Relaxed structures: amorphous Zr78Nb17Al5 oxide

A learned potential made each cell by melting and quenching, and DFT then relaxed it at 0 K.

A cell of the glass, with its volume free (Al2Nb6O68Zr25), relaxed in r2SCAN+rVV10:
101
Lattice="10.7346 0 0 0 10.7346 0 0 0 10.7346" pbc="T T T"
O 1.351 2.143 0.01
O 8.734 2.841 0.007
O 9.852 7.005 0.102
O 2.374 9.69 0.197
O 4.45 5.745 0.402
O 4.362 0.81 0.525
O 7.258 6.578 0.496
Zr 0.987 8.123 0.662
Nb 8.99 10.557 0.687
Zr 10.54 3.06 0.785
O 3.658 3.306 0.842
O 1.716 6.198 0.761
O 7.75 9.009 1.069
O 5.008 8.748 1.407
O 6.493 2.801 1.462
Nb 3.107 5.149 1.459
O 10.262 0.885 1.625
O 10.07 8.988 1.602
Nb 8.712 7.37 1.719
O 8.87 5.174 1.898
Zr 3.417 9.949 1.999
O 7.876 0.524 2.348
Zr 4.761 2.104 2.306
O 1.094 3.975 2.31
O 2.077 8.398 2.385
O 2.805 1.206 2.571
O 9.496 2.934 2.79
O 3.52 6.266 2.838
Zr 6.632 9.553 2.763
O 5.126 0.186 2.961
O 7.265 7.438 3.01
Zr 7.513 3.586 3.19
O 3.653 3.688 3.18
O 9.868 7.017 3.396
Zr 10.296 4.94 3.564
Zr 9.41 0.73 3.708
Zr 1.837 2.585 3.677
O 6.103 5.071 3.653
O 8.445 9.582 4
O 0.86 0.797 4.22
O 5.892 2.593 4.155
Zr 2.5 7.368 4.176
O 3.088 9.462 4.347
O 5.608 8.756 4.366
O 1.244 5.727 4.627
O 8.657 4.579 4.706
O 8.228 1.944 4.847
Zr 6.235 6.826 4.772
O 0.172 3.364 5.01
Zr 4.612 4.267 5.047
O 0.873 8.391 5.031
Zr 9.53 8.287 5.118
O 4.039 6.488 5.236
O 2.746 3.19 5.372
Nb 1.495 10.178 5.479
O 10.099 10.289 5.608
Al 6.584 1.964 5.767
O 7.948 7.229 5.766
Zr 4.651 9.71 5.939
O 3.072 0.52 5.999
O 6.153 0.347 6.29
Nb 9.296 3.325 6.33
O 5.998 5.25 6.261
O 5.07 2.746 6.479
Zr 1.482 4.619 6.499
O 5.66 7.964 6.749
O 3.046 8.546 6.788
O 7.482 3.222 6.885
O 3.631 4.721 7.082
O 10.155 4.785 7.156
O 9.692 1.725 7.26
Zr 3.171 2.17 7.268
O 9.771 8.035 7.367
O 1.116 10.144 7.384
Zr 4.031 6.755 7.481
O 1.451 2.989 7.606
O 7.98 9.79 7.593
O 1.648 6.233 7.694
Zr 7.507 7.663 7.797
Zr 9.862 10.49 7.75
Zr 5.767 4.051 8.087
O 4.572 10.146 8.109
Zr 6.405 10.678 8.584
O 5.662 6.146 8.659
O 8.508 6.149 8.707
Zr 10.626 6.568 8.691
O 2.678 0.824 8.818
Zr 2.642 9.448 8.784
O 6.26 1.932 8.852
O 3.979 3.057 9.004
O 3.79 7.808 9.303
O 0.999 8.171 9.347
O 6.57 8.661 9.343
O 6.782 4.087 9.838
O 9.921 10.42 9.784
O 10.455 4.638 10.128
Nb 3.15 1.925 10.326
Zr 8.446 5.054 10.447
O 7.416 0.518 10.46
Al 7.049 2.35 10.457
Zr 5.463 7.426 10.563

A cell of the glass, with its volume free (AlNb5O66Zr26), relaxed in r2SCAN+rVV10:
98
Lattice="10.8579 0 0 0 10.8579 0 0 0 10.8579" pbc="T T T"
Zr 4.403 7.305 0.203
Zr 7.479 5.496 0.297
O 5.589 9.481 0.346
O 0.091 5.446 0.588
O 8.759 7.242 0.574
Zr 1.409 9.124 0.605
Nb 7.601 8.737 0.656
O 8.61 10.318 0.697
Zr 4.192 4.032 0.861
O 6.298 7.054 0.954
O 6.253 3.991 1.12
O 0.035 1.332 1.251
Zr 2.452 1.305 1.651
O 3.804 5.856 1.699
O 4.336 0.761 1.821
O 8.548 4.879 1.97
O 3.874 8.358 1.953
O 0.362 8.03 2.069
Zr 10.216 6.224 2.235
O 2.865 3.346 2.304
O 1.821 10.202 2.362
O 7.055 9.376 2.5
Zr 5.035 9.915 2.478
O 8.405 1.678 2.627
Zr 7.483 3.341 2.811
O 0.811 5.558 3.347
Zr 10.225 1.308 3.382
O 8.466 7.187 3.389
O 5.599 2.809 3.506
Zr 3.992 6.834 3.526
O 9.913 10.13 3.525
O 1.526 1.616 3.621
O 10.377 3.311 3.829
Zr 1.01 8.965 3.822
Zr 1.633 3.833 3.908
O 5.74 5.555 4.022
Zr 8.369 9.071 4.177
O 4.004 10.445 4.24
O 2.515 7.824 4.28
O 5.393 8.298 4.337
O 3.319 5.109 4.483
O 7.831 3.972 4.737
Nb 4.865 3.901 4.781
Zr 7.563 6.082 4.906
O 3.363 2.75 5.074
O 7.123 10.477 5.138
O 10.494 8.159 5.197
Zr 2.761 0.847 5.308
O 1.146 10.425 5.307
O 9.62 1.414 5.448
O 9.557 5.647 5.382
Nb 5.089 9.553 5.779
O 1.045 3.477 5.898
Zr 9.755 3.559 5.865
O 8.019 7.893 5.85
O 4.731 0.627 6.315
O 1.528 6.363 6.44
O 5.515 3.632 6.529
Nb 10.601 6.813 6.544
Zr 8.076 0.648 6.633
O 3.679 8.845 6.677
O 6.624 6.1 6.793
Zr 0.407 10.369 7.248
O 2.092 0.821 7.263
O 6.24 9.185 7.308
O 9.247 10.116 7.263
O 8.488 2.677 7.351
O 10.527 4.81 7.447
Zr 1.955 4.464 7.482
O 3.713 5.758 7.488
O 1.045 8.6 7.732
Zr 5.089 1.944 7.854
Zr 7.619 7.654 7.889
O 3.407 3.077 8.133
O 9.554 7.128 8.12
O 6.718 0.725 8.242
Zr 5.483 5.127 8.223
Zr 2.72 7.499 8.168
O 1.516 5.945 8.925
O 0.202 0.737 8.972
Al 8.006 2.923 9.038
O 6.259 3.331 9.009
O 4.197 0.575 9.083
O 1.006 3.337 9.117
O 4.629 8.06 9.062
Zr 2.188 1.572 9.239
Zr 5.572 9.921 9.184
O 6.902 6.234 9.254
Zr 10.721 4.922 9.592
O 7.437 8.932 9.576
O 8.72 4.35 9.843
O 8.696 1.651 10.013
O 4.495 5.37 10.149
O 2.514 7.919 10.315
O 10.684 9.536 10.444
Nb 9.99 0.493 10.664
O 2.099 0.148 10.771
O 3.099 2.565 10.831

A cell of the glass, with its volume free (Al2Nb6O68Zr25), relaxed in r2SCAN+rVV10:
101
Lattice="10.8533 0 0 0 10.8533 0 0 0 10.8533" pbc="T T T"
O 7.593 2.752 0.024
Zr 3.372 4.975 0.069
O 10.519 6.206 0.167
O 1.771 8.385 0.274
O 1.247 0.173 0.366
O 1.817 3.944 0.963
Nb 6.289 3.692 1.126
O 3.938 9.305 1.12
Zr 5.813 8.501 1.235
O 8.858 0.145 1.306
O 9.643 4.297 1.264
O 8.376 8.382 1.319
Zr 9.216 2.245 1.389
O 2.289 6.191 1.455
O 2.961 1.565 1.578
Zr 8.421 6.218 1.551
O 0.287 2.051 1.76
O 5.825 2.154 1.954
Nb 2.596 7.996 2.018
O 4.594 4.543 2.061
Zr 0.608 5.144 2.135
O 6.541 6.903 2.27
Zr 1.356 0.505 2.488
O 7.223 4.638 2.478
O 1.749 9.414 2.888
O 6.42 9.472 2.938
Zr 8.534 9.762 2.944
O 9.83 6.169 3.021
Zr 4.095 2.234 3.136
O 4.105 7.377 3.052
O 8.813 2.42 3.293
Zr 5.544 5.681 3.553
O 1.423 7.005 3.584
O 10.492 0.197 3.787
O 0.9 4.186 3.839
O 2.221 1.465 4.018
O 9.811 8.622 4.065
O 5.014 0.968 4.271
O 7.823 10.838 4.535
O 3.685 3.525 4.656
Zr 10.495 6.694 4.869
Zr 5.755 10.158 4.919
Zr 9.124 1.502 4.969
O 6.28 4.331 5.022
Zr 2.847 7.406 5.087
O 3.925 9.156 5.102
Al 10.755 9.805 5.058
Zr 1.618 2.961 5.204
O 4.335 6.053 5.26
O 7.305 6.551 5.537
O 9.496 5.026 5.554
O 1.324 9.084 5.801
O 1.33 6.162 5.962
O 10.726 2.362 6.123
O 7.942 2.601 6.136
Nb 7.877 4.51 6.324
Zr 4.64 4.314 6.386
O 6.849 9.149 6.398
O 9.677 7.917 6.453
O 10.066 10.685 6.466
O 2.527 1.058 6.673
O 2.481 3.761 6.921
Zr 3.047 9.857 6.945
O 4.934 10.674 6.901
Nb 7.88 7.495 7.043
O 3.162 7.728 7.223
O 6.342 4.474 7.584
O 4.809 2.577 7.683
Zr 1.617 5.581 7.911
O 8.42 5.898 7.875
O 3.983 5.493 8.04
Zr 10.538 9.23 8.002
Nb 3.012 2.129 8.137
Zr 10.096 1.902 8.157
O 6.072 7.482 8.203
Zr 6.221 9.894 8.29
O 8.521 3.341 8.424
O 0.476 7.305 8.369
O 0.094 4.51 8.494
O 8.281 8.966 8.482
O 1.642 9.83 8.544
O 1.116 1.799 8.709
O 6.818 0.88 8.76
Nb 4.373 7.187 8.788
Zr 6.552 2.849 8.913
O 4.213 9.247 8.95
O 9.683 0.189 9.096
O 3.41 1.029 9.642
O 2.679 3.586 9.551
O 2.3 6.327 9.731
Zr 9.49 4.619 9.922
Al 0.669 7.371 10.148
O 10.318 8.745 10.102
O 10.244 2.653 10.265
Zr 2.736 10.046 10.313
O 5.238 3.882 10.355
O 6.582 9.437 10.472
Zr 8.69 9.755 10.455
O 7.739 5.464 10.702
O 4.678 6.882 10.691
Zr 1.457 2.22 10.784

A cell of the glass, with its volume free (AlNb5O66Zr26), relaxed in r2SCAN+rVV10:
98
Lattice="10.8413 0 0 0 10.8413 0 0 0 10.8413" pbc="T T T"
Zr 1.136 7.707 0.119
Zr 1.717 3.429 0.164
Zr 3.905 5.653 0.213
O 5.325 7.301 0.209
Zr 1.592 0.243 0.348
O 0.241 1.863 0.266
O 0.22 4.972 0.266
O 7.7 6.289 0.269
Zr 9.167 4.848 0.402
Zr 4.236 8.935 0.738
O 0.354 9.504 0.857
O 7.556 1.057 1.055
O 2.693 1.753 1.126
O 2.92 7.301 1.293
O 5.07 10.778 1.336
O 9.033 3.144 1.525
O 2.451 4.746 1.542
O 4.915 5.465 2.04
O 2.765 10.075 1.972
Zr 6.631 6.583 2.052
O 0.434 7.239 2.15
O 4.972 2.569 2.358
O 8.935 5.594 2.374
O 0.482 0.612 2.612
O 5.412 8.262 2.551
Zr 3.749 0.87 2.788
Zr 0.949 9.303 2.902
Zr 2.052 6.105 3.133
Nb 5.038 4.024 3.446
O 6.808 4.677 3.379
Zr 8.673 3.608 3.491
Zr 9.675 6.911 3.767
O 7.523 7.354 3.764
O 10.015 8.969 3.808
O 2.586 2.136 3.943
O 2.156 7.925 3.988
O 4.951 0.03 4.22
O 3.348 4.763 4.218
Nb 0.684 1.393 4.297
O 7.649 2.199 4.326
O 10.601 3.141 4.272
O 0.45 5.713 4.354
Zr 5.819 8.725 4.49
O 1.78 10.424 4.491
O 7.312 10.078 4.727
O 5.062 2.908 5.067
O 8.926 5.047 5.105
O 5.515 6.44 5.115
O 10.212 0.574 5.295
Zr 6.339 1.097 5.396
Zr 9.154 9.786 5.62
Zr 3.059 3.122 5.734
Al 10.627 4.522 5.725
O 9.087 7.54 5.723
O 4.187 8.523 5.722
Zr 2.135 9.002 5.921
Zr 7.427 6.307 6.016
O 1.576 1.665 6.154
O 1.466 4.171 6.36
O 0.248 8.824 6.527
O 6.58 8.185 6.597
O 7.944 0.641 6.688
Nb 4.501 6.888 6.813
O 9.949 3.225 6.932
O 2.481 7.059 6.893
O 5.436 0.151 7.097
O 0.077 5.883 7.204
O 3.64 4.95 7.318
O 6.572 2.914 7.415
O 2.709 10.143 7.412
O 3.73 2.36 7.526
O 6.008 5.581 7.457
O 8.865 9.399 7.614
Zr 8.41 2.285 7.803
Zr 9.893 7.653 7.793
Zr 0.766 2.162 7.93
Nb 1.779 5.512 7.945
O 8.284 6.385 7.988
Zr 6.946 9.883 8.088
Zr 3.846 0.456 8.383
Zr 5.062 3.792 8.47
O 4.797 7.572 8.483
O 10.008 1.277 8.768
O 1.145 3.861 8.93
O 2.037 1.157 9.337
Zr 6.631 6.759 9.293
O 7.55 0.711 9.382
O 7.263 8.606 9.537
O 2.303 6.345 9.634
O 10.574 7.494 9.633
O 5.166 10.22 9.703
O 5.207 2.105 9.849
O 8.585 3.354 9.787
O 3.403 3.947 10.043
O 5.623 5.019 9.983
O 2.568 9.293 10.37
Nb 6.083 0.801 10.783
Zr 9.119 1.677 10.756

A cell of the glass, with its volume free (Al2Nb6O68Zr25), relaxed in r2SCAN+rVV10:
101
Lattice="10.6855 0 0 0 10.6855 0 0 0 10.6855" pbc="T T T"
O 6.256 2.236 0.023
O 8.302 0.08 0.094
O 1.112 0.612 0.3
O 9.154 2.562 0.46
Zr 1.312 4.784 0.565
O 6.05 4.926 0.629
O 3.979 0.637 0.749
Zr 8.189 4.618 0.869
O 1.453 7.349 0.899
Nb 0.703 9.312 1.036
O 3.416 3.238 1.084
O 9.498 8.464 1.063
Zr 4.468 9.308 1.097
Nb 9.054 1.001 1.604
Zr 5.344 3.212 1.646
O 10.035 5.184 1.631
Zr 2.309 1.668 1.678
O 6.636 8.495 1.794
O 0.921 3.118 1.884
O 2.417 9.514 1.893
O 4.037 7.469 2.264
O 7.373 3.387 2.388
O 10.484 10.656 2.356
O 1.967 5.461 2.508
O 7.679 6.067 2.514
O 7.494 0.591 2.643
Nb 2.17 7.241 2.772
Zr 9.227 7.341 2.773
O 9.457 2.261 3.013
O 5.053 4.699 3.048
Zr 5.757 6.609 3.026
O 0.467 8.319 3.015
O 5.028 9.966 2.961
Zr 10.465 4.067 3.398
Al 6.801 9.571 3.424
O 2.857 1.538 3.596
O 5.458 2.252 3.652
O 8.599 9.061 3.723
Nb 7.596 2.244 4.011
O 10.128 6.061 4.133
O 6.424 7.984 4.387
Zr 4.335 0.366 4.453
O 1.242 3.867 4.699
O 1.921 7.022 4.713
Zr 10.133 10.148 4.65
O 8.846 3.728 4.756
O 4.577 6.201 4.826
O 6.313 0.014 4.956
O 8.631 0.964 4.967
Zr 5.144 4.108 5.02
O 0.653 1.041 5.053
O 6.77 5.255 5.54
O 3.634 9.274 5.509
Nb 1.888 2.328 5.573
O 6.699 2.699 5.752
O 0.428 8.921 5.914
Zr 0.173 6.685 5.95
O 3.282 1.016 6.118
O 3.547 3.655 6.116
Zr 3.43 7.186 6.106
O 8.92 7.367 6.215
Zr 6.95 7.318 6.272
Zr 7.35 0.429 6.64
Zr 8.252 4.147 6.632
O 9.122 10.104 6.649
Al 2.968 10.128 7.002
O 10.002 5.161 7.109
O 6.606 9.16 7.227
O 1.312 2.747 7.294
O 2.214 5.945 7.291
O 5.124 6.935 7.414
O 8.561 2.343 7.487
O 7.551 5.876 7.837
O 2.946 8.407 7.775
O 1.405 10.579 7.752
O 0.308 7.598 7.923
Nb 10.407 9.531 7.91
O 4.25 10.505 8.175
Zr 2.882 4.081 8.271
O 6.567 1.068 8.399
O 4.877 4.22 8.485
Zr 4.968 8.657 8.607
Zr 9.381 6.487 8.749
O 9.935 0.602 8.863
O 8.903 8.572 8.936
O 3.167 2.08 9.02
Zr 1.064 1.523 9.094
Zr 6.158 5.465 9.324
Zr 1.945 7.268 9.328
Zr 8.096 1.963 9.429
O 7.878 4.066 9.51
Zr 4.857 1.151 9.615
O 1.138 3.399 9.785
O 0.269 5.921 9.829
O 6.137 7.46 9.81
O 0.752 9.036 9.841
O 2.831 5.466 9.906
O 3.59 8.29 10.208
O 5.791 9.875 10.236
O 8.252 6.45 10.49
Zr 7.658 8.661 10.628

A cell of the glass, with its volume free (Al2Nb6O70Zr26), relaxed in r2SCAN+rVV10:
104
Lattice="10.8363 0 0 0 10.8363 0 0 0 10.8363" pbc="T T T"
O 4.602 9.721 0.068
Zr 2.686 10.485 0.169
O 3.461 1.717 0.407
O 5.931 4.505 0.489
O 9.979 0.987 0.74
O 0.943 3.386 0.66
O 1.935 8.613 1.044
Zr 5.69 8.348 1.176
Zr 4.126 5.423 1.28
O 9.391 3.972 1.352
Nb 0.147 5.156 1.408
O 1.999 5.84 1.451
Zr 7.247 3.609 1.594
O 1.629 0.347 1.743
O 10.46 7.031 1.722
O 8.513 10.029 1.826
Zr 2.266 2.301 1.966
O 6.439 1.974 2.275
O 3.613 3.737 2.301
O 7.269 7.225 2.264
O 4.203 7.345 2.279
Zr 10.535 0.427 2.68
Zr 2.252 7.514 2.784
O 5.617 9.655 2.75
O 5.646 5.005 2.885
Zr 9.068 8.274 2.943
Zr 7.066 0.287 3.14
O 0.479 2.319 3.114
O 10.79 9.273 3.177
O 8.036 4.438 3.436
O 0.15 4.827 3.407
O 8.873 1.502 3.453
Nb 6.978 6.083 3.809
O 2.837 9.11 3.916
O 3.205 1.985 3.966
O 3.061 5.71 3.966
Zr 9.684 3.279 4.075
Zr 4.148 3.948 4.252
O 8.041 9.553 4.253
O 8.738 6.803 4.444
O 0.805 0.307 4.546
O 1.027 7.294 4.45
O 5.749 0.329 4.722
O 6.088 7.645 4.682
Zr 4.706 9.284 4.655
Zr 1.317 5.366 5.106
Zr 0.984 9.259 5.154
O 6.042 5.203 5.417
Zr 1.87 1.819 5.51
O 2.574 3.813 5.564
O 0.064 2.83 5.735
O 5.363 2.81 5.836
O 8.396 3.424 5.85
O 9.991 8.695 5.948
O 3.298 10.591 5.997
O 4.061 7.857 6.145
O 8.789 0.615 6.178
O 10.394 5.459 6.254
Al 9.508 6.987 6.276
Zr 8.104 9.664 6.299
Zr 4.931 0.89 6.557
Zr 5.856 6.938 6.661
Nb 6.82 3.656 6.787
O 5.959 9.746 6.761
O 1.872 6.176 6.908
O 7.889 7.513 6.865
O 0.707 0.609 7.105
O 1.637 8.843 7.078
O 3.134 1.741 7.276
Zr 9.67 1.972 7.289
O 6.913 5.254 7.738
O 7.513 2.199 7.848
Nb 2.989 7.468 7.791
Nb 2.163 10.606 7.927
O 4.363 6.112 7.968
O 9.894 7.001 8.207
Zr 0.472 5.278 8.334
O 3.725 9.255 8.487
O 8.037 9.658 8.462
O 5.267 0.846 8.561
O 9.981 3.647 8.602
O 1.799 3.812 8.562
O 6.196 7.665 8.605
O 5.458 3.35 8.814
O 9.634 1.085 9.145
Nb 8.236 7.603 9.08
Zr 5.834 9.733 9.105
Zr 3.332 2.846 9.328
O 1.893 6.896 9.273
O 2.206 0.956 9.424
Al 6.606 1.99 9.396
Zr 5.717 5.447 9.519
O 1.323 9.607 9.601
O 7.745 6.141 10.028
O 6.916 0.448 10.267
O 3.705 4.593 10.292
O 9.601 8.58 10.307
O 10.797 5.697 10.38
Zr 9.905 2.731 10.471
O 7.814 2.827 10.538
Zr 8.731 10.48 10.469
Zr 0.635 7.832 10.553
O 7.128 8.792 10.603
O 4.987 6.846 10.812
